Relaxed structures: P63mc BeO(10-10) on P4bm Ba2TiSi2O8(100)

4 cells of BeO(10-10) on 1 of Ba2TiSi2O8(100), with [1-210] along [001]; the film is strained by −2.3% and −4.1% in the plane and +1.5% along its normal. The learned potential PET-MAD placed the film on the substrate, for up to three pairs of terminations. DFT then relaxed up to 6 Å on each side of the interface, with the rest of the substrate held and the rest of the film rigid, and the same atoms of each slab alone.

The interface (10 Ba, 56 Be, 96 O, 10 Si and 5 Ti atoms), relaxed in r2SCAN+rVV10:
177
Lattice="5.1564 0 0 0 8.5344 0 0 0 51.84" pbc="T T F"
O 2.986 4.751 6.722
Ba 5.014 3.492 7.462
Si 2.449 5.61 7.948
O 0.863 5.601 8.147
O 3.02 7.144 8.229
Ti 2.59 0.077 9.304
O 3.157 1.969 9.302
O 3.089 4.696 9.292
O 0.936 0.11 9.586
O 0.938 3.299 10.066
Si 2.534 3.327 10.065
Ba 0.015 5.88 10.553
O 3.285 7.959 10.92
O 3.176 3.444 11.568
Ba 0.011 1.587 11.869
Si 2.621 7.442 12.328
O 1.043 7.458 12.381
O 3.326 6.033 12.713
O 3.251 0 13.372
O 1.063 4.267 13.372
Ti 2.764 4.267 13.372
O 3.326 2.501 14.031
O 1.052 1.073 14.446
Si 2.644 1.093 14.465
Ba 5.144 7.056 14.85
O 3.326 4.926 15.138
O 3.326 0.659 15.873
Ba 5.144 2.789 16.161
Si 2.644 5.36 16.546
O 1.052 5.341 16.566
O 3.326 6.768 16.98
O 1.063 0 17.639
Ti 2.764 0 17.639
O 3.251 4.267 17.639
O 3.326 1.766 18.298
O 1.052 3.194 18.713
Si 2.644 3.174 18.732
Ba 5.144 5.745 19.117
O 3.326 7.875 19.405
O 3.326 3.608 20.14
Ba 5.144 1.478 20.428
Si 2.644 7.441 20.814
O 1.052 7.461 20.833
O 3.326 6.033 21.247
O 3.251 0 21.906
O 1.063 4.267 21.906
Ti 2.764 4.267 21.906
O 3.326 2.501 22.566
O 1.025 1.091 22.916
Si 2.606 1.1 22.939
Ba 0.008 6.922 23.347
O 3.195 5.074 23.71
O 3.249 0.54 24.345
Ba 0.006 2.557 24.902
O 0.924 5.18 25.144
Si 2.518 5.181 25.186
O 0.87 8.402 25.705
Ti 2.541 8.435 25.942
O 3.112 3.881 26.038
O 3.087 6.56 25.955
O 2.998 1.392 26.938
O 0.96 3.134 27.344
Si 2.531 2.922 27.361
Ba 4.997 5.415 27.678
O 3.369 3.534 28.561
Be 3.507 3.912 30.081
O 0.988 5.44 30.12
O 3.587 5.511 30.136
O 0.99 1.19 30.16
O 3.558 1.156 30.185
Be 0.984 3.945 30.425
Be 3.566 8.25 30.469
Be 0.991 8.285 30.474
Be 4.845 1.741 30.823
Be 2.279 1.731 30.863
O 4.823 3.348 30.93
Be 2.297 5.962 30.875
Be 4.849 5.957 30.923
O 2.272 3.342 30.985
O 2.269 7.586 30.978
O 4.868 7.587 30.976
O 2.273 1.192 32.525
O 4.854 1.199 32.519
Be 4.833 3.843 32.529
Be 2.284 3.853 32.545
O 2.276 5.466 32.503
O 4.857 5.46 32.51
Be 2.275 8.132 32.591
Be 4.857 8.14 32.59
Be 0.984 1.718 33.315
Be 3.564 1.712 33.315
O 0.98 3.336 33.338
O 3.562 3.331 33.349
Be 0.99 5.965 33.319
Be 3.564 5.966 33.316
O 3.567 7.592 33.349
O 0.986 7.591 33.353
O 0.986 1.195 34.881
O 3.564 1.195 34.881
Be 0.986 3.85 34.899
Be 3.564 3.85 34.899
O 0.986 5.462 34.881
O 3.564 5.462 34.881
Be 0.986 8.117 34.899
Be 3.564 8.117 34.899
Be 2.275 1.716 35.693
Be 4.853 1.716 35.693
O 2.275 3.328 35.712
O 4.853 3.328 35.712
Be 2.275 5.983 35.693
Be 4.853 5.983 35.693
O 2.275 7.595 35.712
O 4.853 7.595 35.712
O 2.275 1.195 37.244
O 4.853 1.195 37.244
O 2.275 5.462 37.244
O 4.853 5.462 37.244
Be 2.275 3.85 37.262
Be 4.853 3.85 37.262
Be 2.275 8.117 37.262
Be 4.853 8.117 37.262
Be 0.986 1.716 38.056
Be 3.564 1.716 38.056
O 0.986 3.328 38.075
O 3.564 3.328 38.075
Be 0.986 5.983 38.056
Be 3.564 5.983 38.056
O 0.986 7.595 38.075
O 3.564 7.595 38.075
O 0.986 1.195 39.606
O 3.564 1.195 39.606
Be 0.986 3.85 39.625
Be 3.564 3.85 39.625
O 0.986 5.462 39.606
O 3.564 5.462 39.606
Be 0.986 8.117 39.625
Be 3.564 8.117 39.625
Be 2.275 1.716 40.419
Be 4.853 1.716 40.419
O 2.275 3.328 40.437
O 4.853 3.328 40.437
Be 2.275 5.983 40.419
Be 4.853 5.983 40.419
O 2.275 7.595 40.437
O 4.853 7.595 40.437
O 2.275 1.192 41.966
O 4.853 1.192 41.966
Be 2.275 3.84 41.995
Be 4.853 3.84 41.995
O 2.275 5.459 41.966
O 4.853 5.459 41.966
Be 2.275 8.107 41.995
Be 4.853 8.107 41.995
Be 0.986 1.729 42.733
Be 3.564 1.729 42.733
Be 0.986 5.996 42.733
Be 3.564 5.996 42.733
O 0.985 3.326 42.792
O 3.563 3.326 42.792
O 0.985 7.593 42.792
O 3.563 7.593 42.792
O 0.985 1.19 44.34
O 3.563 1.19 44.34
O 0.985 5.457 44.34
O 3.563 5.457 44.34
Be 0.984 3.841 44.441
Be 3.562 3.841 44.441
Be 0.984 8.109 44.441
Be 3.562 8.109 44.441
Be 2.274 1.856 44.878
Be 4.852 1.856 44.878
Be 2.274 6.123 44.878
Be 4.852 6.123 44.878
O 2.273 3.317 45.141
O 4.851 3.317 45.141
O 2.273 7.585 45.141
O 4.851 7.585 45.141

The strained slab of P63mc BeO(10-10) alone (56 Be and 56 O atoms), relaxed in r2SCAN+rVV10:
112
Lattice="5.1564 0 0 0 8.5344 0 0 0 28" pbc="T T F"
O 0.987 1.188 6.504
O 3.565 1.188 6.504
O 0.987 5.455 6.504
O 3.565 5.455 6.504
Be 0.987 3.995 6.755
Be 3.565 3.995 6.755
Be 0.987 8.262 6.755
Be 3.565 8.262 6.755
Be 2.276 1.714 7.197
Be 4.854 1.714 7.197
Be 2.276 5.982 7.197
Be 4.854 5.981 7.197
O 2.276 3.334 7.301
O 4.854 3.334 7.301
O 2.276 7.601 7.301
O 4.854 7.601 7.301
O 2.276 1.198 8.859
O 4.855 1.198 8.859
Be 2.276 3.864 8.913
Be 4.854 3.864 8.913
O 2.276 5.465 8.859
O 4.855 5.465 8.859
Be 2.276 8.131 8.913
Be 4.855 8.132 8.913
Be 0.988 1.708 9.657
Be 3.566 1.708 9.657
O 0.987 3.332 9.688
O 3.566 3.331 9.688
Be 0.987 5.976 9.657
Be 3.566 5.975 9.657
O 0.987 7.599 9.688
O 3.566 7.598 9.688
O 0.988 1.198 11.222
O 3.566 1.198 11.222
Be 0.988 3.853 11.241
Be 3.566 3.853 11.241
O 0.988 5.466 11.222
O 3.566 5.466 11.222
Be 0.988 8.121 11.241
Be 3.566 8.121 11.241
Be 2.277 1.719 12.034
Be 4.855 1.719 12.034
Be 2.277 5.987 12.034
Be 4.855 5.987 12.034
O 2.277 3.331 12.053
O 4.855 3.331 12.053
O 2.277 7.598 12.053
O 4.855 7.598 12.053
O 2.277 1.198 13.585
O 4.855 1.198 13.585
Be 2.277 3.853 13.603
Be 4.855 3.853 13.603
O 2.277 5.466 13.585
O 4.855 5.466 13.585
Be 2.277 8.121 13.603
Be 4.855 8.121 13.603
Be 0.988 1.719 14.397
Be 3.566 1.719 14.397
O 0.988 3.331 14.416
O 3.566 3.331 14.416
Be 0.988 5.987 14.397
Be 3.566 5.987 14.397
O 0.988 7.598 14.416
O 3.566 7.598 14.416
O 0.988 1.198 15.947
O 3.566 1.198 15.947
O 0.988 5.466 15.947
O 3.566 5.466 15.947
Be 0.988 3.853 15.966
Be 3.566 3.853 15.966
Be 0.988 8.121 15.966
Be 3.566 8.121 15.966
Be 2.277 1.719 16.76
Be 4.855 1.719 16.76
O 2.277 3.331 16.779
O 4.855 3.331 16.779
Be 2.277 5.987 16.76
Be 4.855 5.987 16.76
O 2.277 7.598 16.779
O 4.855 7.598 16.779
O 2.277 1.195 18.307
O 4.855 1.195 18.307
Be 2.277 3.843 18.336
Be 4.855 3.843 18.336
O 2.277 5.463 18.307
O 4.855 5.463 18.307
Be 2.277 8.111 18.336
Be 4.855 8.111 18.336
Be 0.988 1.732 19.075
Be 3.566 1.732 19.075
O 0.987 3.329 19.133
O 3.566 3.329 19.133
Be 0.988 5.999 19.075
Be 3.566 5.999 19.075
O 0.987 7.597 19.133
O 3.566 7.597 19.133
O 0.987 1.194 20.681
O 3.565 1.194 20.681
O 0.987 5.461 20.681
O 3.565 5.461 20.681
Be 0.986 3.845 20.783
Be 3.564 3.845 20.783
Be 0.986 8.112 20.783
Be 3.564 8.112 20.783
Be 2.276 1.859 21.219
Be 4.854 1.859 21.219
Be 2.276 6.126 21.219
Be 4.854 6.126 21.219
O 2.275 3.321 21.482
O 4.853 3.321 21.482
O 2.275 7.588 21.482
O 4.853 7.588 21.482
